Relaxed structures: Pmmn CuTe(001) on P21/c As2Se3(010)

8 cells of CuTe(001) on 2 of As2Se3(010), with [1-20] along [100]; the film is strained by +3.0% and −0.5% in the plane and −1.7% along its normal. The learned potential PET-MAD placed the film on the substrate, for up to three pairs of terminations. DFT then relaxed up to 6 Å on each side of the interface, with the rest of the substrate held and the rest of the film rigid, and the same atoms of each slab alone.

The strained slab of Pmmn CuTe(001) alone (32 Cu and 32 Te atoms), relaxed in r2SCAN+rVV10:
64
Lattice="-8.6126 0 0 -4.197 -12.1222 0 0 0 24" pbc="T T F"
Te -9.737 -11.582 6.538
Te -5.983 -10.067 6.538
Te -10.841 -8.552 6.538
Te -7.087 -7.036 6.538
Te -3.332 -5.521 6.538
Te -8.191 -4.006 6.538
Te -4.436 -2.49 6.538
Te -0.682 -0.975 6.538
Cu -7.86 -10.825 8.185
Cu -4.106 -9.309 8.185
Cu -8.964 -7.794 8.185
Cu -5.209 -6.279 8.185
Cu -10.068 -4.763 8.185
Cu -6.313 -3.248 8.185
Cu -2.559 -1.733 8.185
Cu -7.417 -0.218 8.185
Cu -5.431 -11.582 8.707
Cu -10.289 -10.066 8.707
Cu -6.535 -8.551 8.707
Cu -2.78 -7.036 8.707
Cu -7.638 -5.52 8.707
Cu -3.884 -4.005 8.707
Cu -8.742 -2.49 8.707
Cu -4.988 -0.975 8.707
Te -12.166 -10.825 10.341
Te -8.411 -9.31 10.341
Te -4.657 -7.794 10.341
Te -9.515 -6.279 10.341
Te -5.761 -4.764 10.341
Te -2.006 -3.248 10.341
Te -6.865 -1.733 10.341
Te -3.11 -0.218 10.341
Te -9.734 -11.579 13.505
Te -5.98 -10.064 13.505
Te -10.838 -8.548 13.505
Te -7.084 -7.033 13.505
Te -3.33 -5.518 13.505
Te -8.188 -4.003 13.505
Te -4.434 -2.487 13.505
Te -0.679 -0.972 13.505
Cu -7.856 -10.817 15.134
Cu -4.102 -9.302 15.134
Cu -8.96 -7.787 15.134
Cu -5.206 -6.271 15.134
Cu -10.064 -4.756 15.134
Cu -6.31 -3.241 15.134
Cu -2.555 -1.726 15.134
Cu -7.414 -0.21 15.134
Cu -5.432 -11.583 15.648
Cu -10.29 -10.068 15.648
Cu -6.536 -8.552 15.648
Cu -2.781 -7.037 15.648
Cu -7.64 -5.522 15.648
Cu -3.885 -4.006 15.648
Cu -8.744 -2.491 15.648
Cu -4.989 -0.976 15.648
Te -12.168 -10.826 17.287
Te -8.414 -9.311 17.287
Te -4.659 -7.796 17.287
Te -9.517 -6.28 17.287
Te -5.763 -4.765 17.287
Te -2.009 -3.25 17.287
Te -6.867 -1.735 17.287
Te -3.113 -0.219 17.287
